Relaxed structures from a DFT study of an N vacancy near the interface of SiO2 on Si3N4

They can include metastable forms and reference structures, such as a clean host or a free molecule. Learned potentials proposed many of the starting structures, and made any amorphous part.

A periodic cell (H22N161O150Si194, charge +1), relaxed in HSE06:
527
Lattice="11.3 11.3 0 -11.3 11.3 0 0.0291 0.0511 25.4063" pbc="T T T"
O 8.32 9.195 0.048
O -4.985 10.12 0.148
Si 3.289 9.649 0.168
N 1.836 6.497 0.347
Si -4.422 8.601 0.252
Si -8.089 9.697 0.315
O -0.784 10.587 0.332
O 10.602 10.616 0.295
N 1.738 17.773 0.344
O -2.268 5.911 0.352
Si 6.79 8.814 0.352
O -2.301 17.202 0.378
N -0.66 19.206 0.431
N -0.543 7.89 0.459
O 4.08 11.018 0.581
Si -1.643 2.23 0.659
Si -1.654 13.559 0.71
O 5.065 5.931 0.771
N -7.107 8.339 0.825
N 4.224 8.33 0.79
N 1.761 9.311 0.848
O 5.002 17.174 0.787
O -0.211 2.946 0.946
N 1.671 20.541 0.89
O -0.204 14.258 0.979
Si 1.171 2.035 1.061
N -7.519 11.118 1.09
Si 1.165 13.335 1.075
Si -5.133 16.077 1.079
Si 6.148 16.064 1.067
Si 5.629 10.712 1.165
N -2.999 3.047 1.251
Si 3.504 3.836 1.329
Si -5.786 10.893 1.283
N -2.995 14.391 1.305
Si 3.491 15.115 1.325
Si -1.272 6.622 1.408
Si -1.307 17.928 1.425
N 6.291 12.195 1.595
N -5.024 12.323 1.62
O 2.601 13.796 1.687
O -8.727 13.856 1.679
N 5.106 14.748 1.698
N -6.189 14.809 1.724
N -4.674 7.929 1.831
N 9.294 12.138 1.784
N -2.018 12.172 1.837
N 6.621 7.951 1.871
Si -0.658 11.133 1.885
Si 10.672 11.127 1.866
N -0.07 5.518 1.996
Si 1.549 6.138 1.961
Si 7.8 12.835 2.023
N -0.107 16.82 2.019
Si 1.519 17.431 1.97
Si -3.517 12.884 2.081
N 0.705 0.892 2.217
N 0.701 12.181 2.222
N 2.741 4.972 2.338
N 2.712 16.246 2.326
N -4.175 5.238 2.421
Si 5 8.31 2.362
Si -6.26 8.403 2.381
N -4.175 16.57 2.442
Si 1.363 9.203 2.553
Si 1.314 20.482 2.584
N 5.105 9.999 2.708
Si -5.773 13.444 2.723
Si 5.557 13.381 2.675
Si -3.247 3.844 2.766
N -0.25 9.78 2.846
N -6.084 10.043 2.802
Si -3.258 15.178 2.821
N -0.304 21.074 2.848
N -2.145 7.095 2.89
Si -7.535 11.006 2.885
N -2.153 18.413 2.917
Si -3.9 6.888 2.95
H -0.947 9.052 2.953
Si -3.899 18.204 2.98
H -1.027 20.373 2.953
N 1.511 7.557 3.062
N 1.478 18.834 3.087
Si 3.901 10.932 3.316
Si -0.313 4.62 3.445
N -4.217 13.828 3.419
N 7.101 13.77 3.357
H 3.617 6.829 3.525
N -8.909 10.174 3.516
Si -0.323 15.921 3.468
H 3.59 18.226 3.487
N 2.416 10.182 3.568
N -6.989 12.559 3.629
N 0.881 3.426 3.732
N -1.806 3.839 3.717
N -6.896 7.48 3.693
N 4.388 7.454 3.71
N 4.388 12.521 3.719
N 0.88 14.724 3.738
Si 0.716 1.692 3.829
Si 2.387 4.236 3.843
Si 0.712 12.997 3.827
N -1.805 15.14 3.757
Si 2.382 15.542 3.844
H -1.567 1.865 4.09
H -1.55 13.196 4.112
N -0.831 1.272 4.437
N -0.827 12.579 4.45
Si -1.641 6.719 4.529
Si -1.645 18.015 4.549
N -0.131 6.007 4.627
N -4.478 7.351 4.57
N 6.819 7.371 4.594
N 2.417 5.664 4.726
Si 1.352 6.922 4.715
N 2.415 16.962 4.729
N -0.14 17.292 4.656
Si 1.342 18.213 4.733
N -9.336 12.436 4.901
N 1.975 12.445 4.902
N 3.43 3.519 4.991
N 3.439 14.828 4.983
N -2.847 5.552 5.106
Si -9.404 10.71 5.1
Si -7.772 13.154 5.103
N -2.867 16.852 5.118
Si -6.057 7.195 5.159
Si 5.245 7.185 5.181
Si 1.857 10.733 5.153
Si 3.518 13.184 5.163
H -3.873 13.745 5.21
H 7.403 13.745 5.194
Si -2.271 4.011 5.438
Si -2.272 15.32 5.473
N 0.302 10.418 5.692
N 0.327 21.703 5.668
N -2.042 7.783 5.834
Si -1.037 11.624 5.793
Si 10.285 11.6 5.773
Si -3.514 6.839 5.915
N 8.046 14.013 5.943
Si -3.515 18.143 5.936
N -2.039 19.073 5.856
Si 3.303 4.979 5.961
N 4.863 5.655 6.029
N -3.231 14.001 5.969
Si 3.308 16.292 5.963
N 4.87 16.955 6.021
N 1.864 7.703 6.202
N -8.227 10.134 6.239
N 3.088 10.153 6.226
N 1.861 18.988 6.214
H -0.442 4.973 6.345
N -2.39 10.685 6.277
N 8.916 10.678 6.268
H -5.747 10.659 6.428
H 5.541 10.683 6.423
H -0.463 16.313 6.386
N 5.063 8.279 6.548
N -1.117 4.273 6.628
N -6.235 8.263 6.55
N -7.12 12.826 6.679
N 4.171 12.843 6.714
N -1.134 15.611 6.67
Si -7.942 8.516 6.798
Si 3.358 8.519 6.798
Si -2.022 9.083 6.89
Si -2.007 20.384 6.897
Si -7.02 11.124 6.972
Si 4.277 11.141 6.998
N -0.567 0.844 7.308
N -0.582 12.161 7.328
N 2.275 5.168 7.365
N -4.294 6.548 7.39
Si 0.319 10.642 7.405
N 2.285 16.462 7.372
Si -5.511 16.562 7.443
Si 5.795 16.569 7.435
N -4.307 17.85 7.403
Si 0.354 21.932 7.376
Si 7.469 13.784 7.544
Si -3.832 13.785 7.559
Si 1.829 6.791 7.738
N -3.614 9.158 7.732
N 7.688 9.159 7.732
Si 7.976 10.894 7.744
N -5.236 14.838 7.651
N 6.068 14.842 7.657
Si 1.833 18.087 7.746
Si -4.975 8.128 7.849
Si -3.331 10.893 7.753
Si 6.326 8.133 7.857
N -4.51 12.168 7.918
N 6.787 12.167 7.913
N -0.545 20.58 7.947
N -0.561 9.277 7.953
N -9.669 11.501 8.134
N 1.622 11.503 8.135
Si -6.623 13.838 8.085
Si 4.686 13.861 8.119
Si -1.042 3.783 8.227
N 0.59 3.149 8.262
N 3.166 7.689 8.32
N 0.588 14.459 8.275
Si -1.049 15.096 8.259
N 3.17 18.984 8.325
Si 0.534 1.486 8.405
Si 0.531 12.799 8.419
N -2.37 2.705 8.489
N -2.375 14.016 8.514
Si 1.957 4.06 8.626
Si 1.959 15.366 8.639
N -7.089 10.839 8.697
N 4.207 10.845 8.71
N 4.898 5.538 8.854
N 0.583 6.95 8.931
N -8.033 14.385 8.872
N 3.267 14.39 8.894
N 4.909 16.839 8.851
N 0.584 18.246 8.937
N -2.427 11.159 9.186
N 8.874 11.158 9.178
Si -5.643 11.666 9.237
Si 5.662 11.671 9.244
Si 0.23 8.598 9.299
Si 0.238 19.9 9.297
Si 4.296 7.013 9.443
Si -8.711 10.965 9.429
Si 2.579 10.969 9.437
Si 4.302 18.313 9.443
N -5.678 8.141 9.46
N 5.614 8.146 9.46
N -1.079 4.855 9.565
Si -1.896 12.755 9.583
Si 9.409 12.753 9.573
N -1.079 16.161 9.599
H -6.039 16.278 9.615
H 5.289 16.29 9.613
N -6.211 13.154 9.704
N 5.093 13.156 9.722
N 1.68 9.547 9.857
N 1.689 20.843 9.857
N -0.213 1.259 9.96
N -0.216 12.561 9.969
H -1.935 4.844 10.097
N 1.708 4.831 10.153
Si 0.243 5.735 10.192
H -1.915 16.111 10.163
N 1.711 16.136 10.165
Si 0.248 17.043 10.208
N -4.833 10.644 10.291
N 6.469 10.642 10.29
Si -7.74 13.595 10.409
Si 3.558 13.595 10.428
Si -3.251 11.177 10.678
Si 8.054 11.175 10.671
N -8.897 12.293 10.657
N 2.399 12.294 10.663
Si -5.427 9.134 10.841
Si 5.869 9.135 10.844
N -0.401 8.676 10.887
N -0.395 19.978 10.887
N 3.861 6.491 11.03
H -2.506 7.034 11.031
N -2.862 12.873 10.977
N 8.441 12.872 10.967
N 3.867 17.789 11.032
H -2.5 18.336 11.037
Si 2.925 5.019 11.343
Si 0.649 0.853 11.364
Si 0.643 12.156 11.374
Si 2.928 16.323 11.354
Si 1.167 9.207 11.46
Si 1.175 20.507 11.458
N -7.632 14.776 11.7
N 3.662 14.774 11.716
N -0.136 6.246 11.825
Si -1.334 7.531 11.763
N -0.129 17.554 11.842
Si -1.328 18.837 11.768
O -4.243 8.743 11.914
O 7.052 8.741 11.915
N -6.822 9.166 11.906
N 4.472 9.168 11.906
N -2.59 10.756 12.228
N 8.707 10.756 12.224
Si -7.532 7.635 12.315
Si 3.762 7.635 12.314
N -10.346 10.672 12.265
N 0.947 10.673 12.266
N 2.034 8.009 12.385
N 2.041 19.313 12.391
Si -2.218 12.469 12.489
Si 9.083 12.469 12.481
N -0.512 1.585 12.582
N -0.513 12.891 12.591
O 2.228 5.413 12.768
O 2.235 16.72 12.78
Si 1.149 6.611 12.92
O -5.701 16.041 12.936
O 5.597 16.037 12.934
Si 1.156 17.919 12.935
Si -3.856 9.935 12.996
Si 7.442 9.935 12.994
N -5.204 11.059 13.022
N 6.092 11.059 13.021
Si -6.774 14.832 13.246
N -1.693 8.157 13.314
Si -6.679 10.238 13.306
Si 4.617 10.24 13.307
Si 4.524 14.833 13.258
N -1.695 19.465 13.316
H -1.121 8.97 13.515
O -8.025 11.121 13.5
O 3.269 11.123 13.499
H -1.12 20.274 13.523
O -5.89 13.538 13.576
O 5.405 13.537 13.583
N -6.644 7.054 13.75
O -3.26 12.941 13.664
O 8.037 12.942 13.653
N 4.65 7.055 13.751
Si -9.584 10.743 13.784
Si 1.711 10.747 13.784
Si -5.294 5.961 13.912
O -3.848 6.75 13.886
Si -4.79 12.444 13.945
Si 6.51 12.444 13.942
Si -5.298 17.263 13.918
O -3.851 18.052 13.898
Si 0.115 1.87 14.124
Si 0.116 13.181 14.132
O 1.171 3.08 14.194
O 1.174 14.388 14.201
O 0.834 6.884 14.497
Si -2.892 7.938 14.515
O 0.843 18.193 14.513
Si -2.891 19.242 14.518
O 3.591 3.727 14.599
N -3.728 9.441 14.643
N 7.569 9.443 14.642
O -10.359 11.866 14.608
O 0.938 11.87 14.61
O 3.593 15.03 14.613
O 1.525 9.425 14.656
O 1.534 20.727 14.669
N -6.445 9.548 14.89
N 4.849 9.549 14.89
O -1.058 2.116 15.182
Si -6.777 7.921 15.24
Si 4.513 7.923 15.241
O -1.054 13.439 15.191
O -5.106 5.162 15.319
O -5.118 16.467 15.329
Si 2.24 3.286 15.408
Si 1.527 8.023 15.439
Si 2.238 14.594 15.42
O -4.904 11.832 15.457
O 6.396 11.832 15.455
Si 1.541 19.329 15.457
Si -5.01 10.195 15.623
Si 6.287 10.195 15.619
O 3.043 7.634 15.825
O 3.058 18.931 15.831
O -2.193 7.759 15.956
O -2.182 19.072 15.956
O -8.874 13.179 16.243
O -5.658 7.403 16.321
O 5.627 7.407 16.328
O 2.414 13.182 16.25
O 1.527 4.367 16.436
O 1.53 15.677 16.45
Si -4.967 5.971 16.708
Si -4.97 17.281 16.714
Si -1.061 1.974 16.783
O -0.787 5.809 16.831
Si -1.06 13.286 16.791
O -0.792 17.112 16.839
O 0.799 8.256 16.852
O 0.832 19.558 16.88
Si -2.003 6.79 17.23
O -5.137 9.974 17.235
O 6.159 9.973 17.231
O -2.545 12.847 17.171
O 8.755 12.828 17.165
Si -1.999 18.104 17.234
O 0.1 0.978 17.279
O -3.475 6.093 17.327
O 0.085 12.267 17.274
O -3.474 17.413 17.324
Si 0.206 4.658 17.372
Si -9.595 12.209 17.381
Si 1.689 12.199 17.374
Si 0.21 15.971 17.389
O -0.746 3.374 17.478
O -9.323 10.587 17.5
O 1.963 10.577 17.479
O -0.724 14.674 17.502
O 5.47 16.435 17.745
O -5.81 16.445 17.769
Si 1.216 9.247 18.076
Si 1.229 20.561 18.104
O -6.59 14.124 18.419
O 4.681 14.1 18.387
Si 7.976 13.093 18.542
Si -5.455 10.779 18.612
Si 5.838 10.778 18.605
Si -3.314 13.091 18.558
O -3.998 14.559 18.607
O 7.276 14.553 18.576
O -1.649 7.51 18.653
O -0.195 9.68 18.75
O 4.384 11.468 18.749
O -4.45 12.004 18.717
O 6.841 12.005 18.712
O -9.012 12.892 18.732
O 2.265 12.868 18.735
Si 5.804 15.216 18.732
O -1.649 18.829 18.656
O -0.193 21.001 18.748
O -6.904 11.482 18.751
Si -5.462 15.236 18.764
O 0.6 5.037 18.875
O 0.595 16.375 18.89
O 2.116 8.367 19.129
Si 3.829 12.943 19.133
Si -7.45 12.958 19.141
O 2.102 19.7 19.194
Si -1.329 8.837 19.543
Si -1.323 20.158 19.544
O -2.241 12.796 19.721
O 9.05 12.823 19.711
O -2.742 9.576 19.776
O 8.568 9.612 19.761
O -5.266 9.841 19.926
O 6.037 9.845 19.922
O 3.877 6.555 20.188
O 5.744 15.927 20.175
O -5.486 15.966 20.203
O 3.834 17.867 20.228
Si 2.52 7.434 20.405
Si 0.752 4.941 20.472
Si 0.739 16.259 20.488
Si 2.496 18.767 20.479
O 1.864 3.8 20.734
O -7.357 13.402 20.691
O 3.92 13.396 20.68
O 1.842 15.104 20.729
Si 7.375 9.874 20.835
O 1.328 6.417 20.863
Si -3.936 9.84 20.854
O 1.305 17.732 20.911
Si 4.881 5.639 21.095
O -0.722 8.728 21.059
Si 4.838 16.907 21.084
O -0.724 20.048 21.062
Si 8.968 12.306 21.238
O -0.63 4.537 21.271
Si -2.337 12.285 21.251
O -0.645 15.83 21.274
Si 3.166 3.25 21.514
O -3.639 11.319 21.499
O 7.655 11.354 21.486
Si 3.134 14.534 21.511
O -1.072 11.354 21.626
O 10.223 11.364 21.614
O 2.855 8.415 21.654
O 2.839 19.749 21.732
O -2.321 2.413 22.043
O 4.027 4.554 21.953
O -5.51 6.52 21.992
O 5.791 6.583 22.031
O -4.045 8.707 22.011
O 7.288 8.751 22.001
O -2.341 13.7 22.046
O 3.997 15.83 21.963
Si -0.485 9.941 22.134
Si -0.499 21.256 22.15
O 1.1 10.226 22.348
Si -1.236 3.555 22.449
Si -1.261 14.851 22.449
O 1.077 21.557 22.4
O -8.602 13.785 22.834
O 2.654 13.758 22.821
Si -4.491 7.395 22.874
Si 6.826 7.477 22.895
Si 2.156 9.137 22.89
O 0.012 2.7 22.993
O -0.026 13.984 23.01
Si 2.149 20.494 22.976
O -3.202 6.487 23.273
O -3.219 17.843 23.326
O -1.173 9.453 23.51
O -1.244 20.77 23.504
Si 1.431 2.957 23.679
O -1.944 4.338 23.684
Si 1.4 14.244 23.68
O -1.972 15.661 23.664
O 1.439 15.92 23.745
O 1.479 4.636 23.761
O 1.258 8.113 23.777
O 1.221 19.442 23.8
O 3.724 6.546 24.003
O 3.247 9.705 23.951
O 3.661 17.838 24.034
O -8.106 9.795 24.073
Si -2.946 5.366 24.425
N -5.181 7.761 24.404
N 6.132 7.949 24.411
Si -2.96 16.679 24.434
Si 2.575 5.517 24.582
Si 2.512 16.807 24.592
H -1.718 1.807 24.689
H -1.731 13.14 24.74
O 1.518 1.907 24.911
O 1.5 13.199 24.922
O -4.35 4.752 25.013
O -4.358 16.051 25.01
Si -6.588 7.141 25.147
Si 4.779 7.155 25.101
Si -1.334 9.268 25.099
Si -1.387 20.644 25.103
O 3.389 4.257 25.192
O 3.319 15.53 25.195
Si 1.1 8.003 25.377
O -2.842 8.864 25.389
Si 1.014 19.297 25.389
